Relaxed point defects in Ti3GaC2 (P63/mmc)

Each is one defect in a periodic cell, named by the atoms that it adds and removes. Nearby atoms may have rearranged, and its site needn't be the most stable one. Unless it was free, the lattice is the bulk crystal's, which may come from another functional.

One interstitial O atom (C28Ga14OTi42), relaxed in r2SCAN with the lattice free:
85
Lattice="6.1595 5.3343 0 1.5399 -8.0014 0 0 0.0001 -18.4139" pbc="T T T"
Ti 3.08 -5.336 -18.366
Ti 1.541 -2.669 -18.366
Ti 4.621 -2.669 -18.366
Ti 3.08 0 -18.364
Ti 6.159 -0.004 -18.364
Ti 4.623 2.665 -18.364
Ti 0.001 -0.002 -18.326
C 1.541 -4.446 -17.069
C 4.62 -4.448 -17.069
C 3.082 -1.78 -17.069
C 6.158 -1.779 -17.064
C 1.543 0.889 -17.064
C 4.621 0.887 -17.068
C 6.161 3.552 -17.064
Ti 1.54 -6.222 -15.991
Ti 3.081 -3.558 -16.001
Ti 6.158 -3.56 -15.991
Ti 1.544 -0.892 -15.991
Ti 4.62 -0.892 -15.997
Ti 3.08 1.777 -15.997
Ti 6.161 1.777 -15.997
Ga 3.083 -5.331 -13.801
Ga 1.544 -2.673 -13.801
Ga 4.615 -2.669 -13.801
Ga 0.001 -0.002 -13.8
Ga 3.084 -0.002 -13.799
Ga 6.159 0.001 -13.799
Ga 4.618 2.663 -13.799
Ti 1.542 -6.224 -11.602
Ti 3.081 -3.558 -11.602
Ti 6.159 -3.557 -11.602
Ti 1.541 -0.892 -11.602
Ti 4.62 -0.891 -11.603
Ti 3.08 1.777 -11.603
Ti 6.161 1.776 -11.603
C 1.541 -4.447 -10.532
C 4.621 -4.446 -10.532
C 3.08 -1.78 -10.532
C 6.16 -1.782 -10.535
C 1.539 0.889 -10.535
C 4.621 0.887 -10.536
C 6.162 3.555 -10.535
Ti 3.084 -5.328 -9.237
Ti 1.546 -2.676 -9.237
Ti 4.612 -2.67 -9.237
Ti 0.001 -0.002 -9.24
Ti 3.082 -0.004 -9.242
Ti 6.161 0.001 -9.242
Ti 4.618 2.665 -9.242
C 4.598 -0.884 -7.954
C 3.098 1.793 -7.954
C 6.166 1.753 -7.954
C 1.542 -6.226 -7.948
C 3.081 -3.558 -7.932
C 6.161 -3.557 -7.948
C 1.54 -0.891 -7.948
Ti 1.546 -4.465 -6.855
Ti 4.633 -4.433 -6.855
Ti 3.063 -1.776 -6.855
Ti 6.118 -1.756 -6.906
Ti 1.583 0.912 -6.906
Ti 4.621 0.887 -6.873
Ti 6.16 3.506 -6.906
Ga 0.001 -0.002 -5.079
Ga 3.136 -5.291 -4.609
Ga 1.553 -2.739 -4.609
Ga 4.554 -2.644 -4.609
Ga 3.143 0.006 -4.611
Ga 6.123 0.048 -4.611
Ga 4.596 2.608 -4.611
O 0.001 -0.002 -3.288
Ti 4.609 -4.469 -2.33
Ti 1.527 -4.425 -2.33
Ti 3.106 -1.779 -2.33
Ti 6.201 -1.806 -2.305
Ti 1.498 0.865 -2.305
Ti 4.621 0.887 -2.326
Ti 6.163 3.603 -2.305
C 3.081 -3.558 -1.262
C 1.538 -6.212 -1.214
C 6.151 -3.566 -1.214
C 1.553 -0.895 -1.214
C 4.608 -0.884 -1.247
C 3.094 1.784 -1.247
C 6.161 1.761 -1.247
